Relaxed point defects in Be4BS4P (R3m)

Each is one defect in a periodic cell, named by the atoms that it adds and removes. Nearby atoms may have rearranged, and its site needn't be the most stable one. Unless it was free, the lattice is the bulk crystal's, which may come from another functional.

Li in place of one Be atom (B9Be35LiP9S36, charge -1), loosely relaxed in r2SCAN:
90
Lattice="-5.0699 -8.7814 0 5.0699 -8.7814 0 1.69 -4.8785 13.9923" pbc="T T T"
Be 0.011 -17.555 0.038
Be 1.693 -14.647 0.04
Be -1.698 -8.772 0.04
S -0.014 -17.571 2.126
S -1.689 -14.634 2.091
S 1.692 -14.616 2.129
S -3.38 -11.706 2.092
S 0.001 -11.706 2.091
S 3.378 -11.708 2.084
S -1.673 -8.789 2.128
S 1.688 -8.783 2.083
S -0.002 -5.854 2.085
Be 0.005 -15.609 2.834
Be -1.686 -12.681 2.829
Be 1.694 -12.673 2.842
Be -3.376 -9.753 2.836
Be 0.011 -9.758 2.844
Be 3.374 -9.76 2.83
Be -1.685 -6.827 2.838
Be 1.691 -6.83 2.82
Be 0 -3.901 2.823
P -0.003 -15.612 4.994
P -1.691 -12.682 4.999
P 1.689 -12.676 5.004
P -3.385 -9.757 4.998
P 0.005 -9.762 5.006
P 3.378 -9.757 4.981
P -1.689 -6.827 5.003
P 1.689 -6.832 4.987
P 0.001 -3.902 4.991
B 1.69 -16.585 5.624
B 0.002 -13.659 5.628
B 3.383 -13.654 5.626
B -1.691 -10.729 5.632
B 1.703 -10.725 5.631
B 5.064 -10.729 5.621
B 0.004 -7.805 5.624
B 3.381 -7.811 5.619
B 1.691 -4.88 5.625
S 1.69 -16.586 7.615
S 0 -13.658 7.61
S 3.38 -13.657 7.616
S -1.691 -10.733 7.615
S 1.698 -10.728 7.603
S 5.063 -10.727 7.597
S 0.003 -7.805 7.614
S 3.379 -7.813 7.595
S 1.691 -4.879 7.608
Be 0 -17.562 8.35
Be -1.686 -14.653 8.346
Be -3.394 -11.699 8.346
Be 0.019 -11.697 8.348
Be -1.686 -8.783 8.35
Be 0.007 -5.85 8.349
Be 1.688 -14.63 8.35
Be 3.384 -11.702 8.352
Be 1.697 -8.781 8.351
S 1.609 -20.44 10.373
S 0.004 -17.562 10.432
S -1.69 -14.732 10.373
S 1.688 -14.631 10.429
S 0.081 -11.66 10.372
S 3.383 -11.711 10.433
S -1.687 -8.787 10.428
S 1.689 -8.777 10.433
S -0.001 -5.856 10.429
Be -0.02 -15.609 11.148
Be 1.682 -12.659 11.147
Be 5.085 -12.663 11.146
Be 0.018 -9.775 11.149
Be 1.715 -6.829 11.149
Be 1.682 -18.557 11.15
Be 3.38 -15.613 11.157
Li -1.685 -12.684 11.22
Be 3.384 -9.755 11.16
S 3.377 -15.612 13.25
S 1.693 -18.544 13.258
S -0.005 -15.604 13.255
S 1.684 -12.686 13.251
S 5.074 -12.685 13.251
S -0.005 -9.76 13.253
S 3.379 -9.757 13.254
S 1.691 -6.824 13.253
S -1.694 -12.685 13.428
Be 0.006 -19.516 13.987
Be -1.688 -16.58 13.987
Be 1.684 -16.589 13.983
Be 3.382 -13.651 13.979
Be 1.687 -10.735 13.982
Be 0.008 -7.807 13.98
